Relaxed crystal structures

CuGa2AsTe2 (I-4m2), relaxed in HSE06+D3:
{"group": "I-4m2", "cell": {"a": 4.099, "c": 17.698}, "sites": [["Cu", "2a", 0, 0, 0], ["Ga", "4e", 0, 0, 0.3264], ["As", "2c", 0, 0.5, 0.25], ["Te", "4f", 0, 0.5, 0.5832]]}

CuGa3As2Te2 (Fmm2), relaxed in HSE06+D3:
{"group": "Fmm2", "cell": {"a": 8.22, "b": 8.093, "c": 11.624}, "sites": [["Cu", "4a", 0, 0, 0], ["Ga", "4a", 0, 0, 0.5066], ["Ga", "8b", 0.25, 0.25, 0.2221], ["As", "8d", 0.2432, 0, 0.1074], ["Te", "8c", 0, 0.2467, 0.8645]]}
